Relaxed point defects in Sc2Ta2Hf4C7 (R-3m)

Each is one defect in a periodic cell, named by the atoms that it adds and removes. Nearby atoms may have rearranged, and its site needn't be the most stable one. Unless it was free, the lattice is the bulk crystal's, which may come from another functional.

O in place of one C atom (C48Hf28OSc14Ta14), relaxed in r2SCAN:
105
Lattice="1.6222 8.4289 0 -8.1108 -2.8096 0 -16.2215 -1.8731 21.2972" pbc="T T T"
Sc -6.488 -1.873 1.487
Sc -8.109 0.937 1.486
Sc -4.866 0.937 1.487
Sc -1.621 0.938 1.484
Sc -6.488 3.747 1.487
Sc -3.243 3.748 1.487
Sc -1.622 6.557 1.486
C -8.109 -0.937 2.725
C -4.866 -0.936 2.726
C -6.487 1.874 2.725
C -3.241 1.875 2.725
C -8.11 4.684 2.725
C -4.864 4.682 2.726
C -1.619 4.684 2.726
Ta -9.731 -0.002 4.01
Ta -6.482 -0.001 4.015
Ta -3.242 0.001 4.01
Ta -8.113 2.805 4.015
Ta -4.867 2.816 4.015
Ta -6.489 5.621 4.01
Ta -3.242 5.621 4.007
C -9.731 -1.872 5.26
C -8.109 0.94 5.253
C -4.866 0.937 5.252
C -9.728 3.747 5.259
C -6.485 3.746 5.253
C -3.245 3.744 5.259
C -4.867 6.561 5.259
Hf -11.348 -0.934 6.602
Hf -8.109 -0.94 6.602
Hf -9.736 1.876 6.606
Hf -6.486 1.874 6.617
Hf -11.351 4.678 6.607
Hf -8.112 4.687 6.601
Hf -4.86 4.688 6.606
C -12.983 -0.003 7.975
C -9.718 0.005 7.968
C -6.487 0.011 7.974
C -11.353 2.811 7.958
C -8.101 2.806 7.974
C -9.74 5.629 7.968
C -6.489 5.608 7.968
Hf -12.932 -1.893 9.262
Hf -11.367 0.939 9.299
Hf -8.149 0.912 9.261
Hf -9.724 3.735 9.299
Hf -12.967 3.76 9.3
Hf -6.488 3.795 9.262
Hf -8.108 6.557 9.295
C -16.214 -3.724 10.648
C -11.374 -0.942 10.648
C -8.092 4.669 10.648
O -14.596 -0.935 10.65
C -12.979 1.853 10.65
C -9.709 1.881 10.65
C -11.368 4.7 10.651
Hf -14.595 -2.855 12.037
Hf -16.261 0.023 12.037
Hf -12.935 0.027 12.037
Hf -9.716 0.001 12
Hf -14.604 2.799 12
Hf -11.353 2.811 12.004
Hf -9.737 5.633 12
C -16.211 -1.867 13.325
C -12.982 -1.867 13.324
C -14.596 0.929 13.324
C -11.364 0.935 13.332
C -16.219 3.748 13.342
C -9.72 3.739 13.331
C -12.971 3.76 13.33
Hf -17.845 -0.936 14.697
Hf -14.597 -0.935 14.682
Hf -11.347 -0.936 14.692
Hf -16.22 1.88 14.692
Hf -12.974 1.879 14.697
Hf -14.601 4.68 14.693
Hf -11.349 4.682 14.697
C -17.838 -2.805 16.04
C -19.463 0.001 16.039
C -16.217 0.002 16.047
C -12.974 -0.001 16.046
C -17.844 2.811 16.04
C -14.594 2.807 16.04
C -12.976 5.622 16.046
Ta -19.463 -1.869 17.289
Ta -16.216 -1.877 17.284
Ta -17.841 0.937 17.289
Ta -14.602 0.941 17.284
Ta -16.219 3.747 17.292
Ta -12.972 3.748 17.289
Ta -19.459 3.753 17.284
C -21.086 -0.933 18.574
C -17.842 -0.935 18.574
C -14.597 -0.935 18.574
C -19.462 1.874 18.574
C -16.218 1.875 18.573
C -17.842 4.683 18.573
C -14.597 4.686 18.573
Sc -21.085 -2.808 19.812
Sc -19.463 0.001 19.815
Sc -16.218 0.001 19.812
Sc -21.084 2.811 19.812
Sc -17.84 2.811 19.813
Sc -14.596 2.811 19.813
Sc -16.218 5.62 19.812
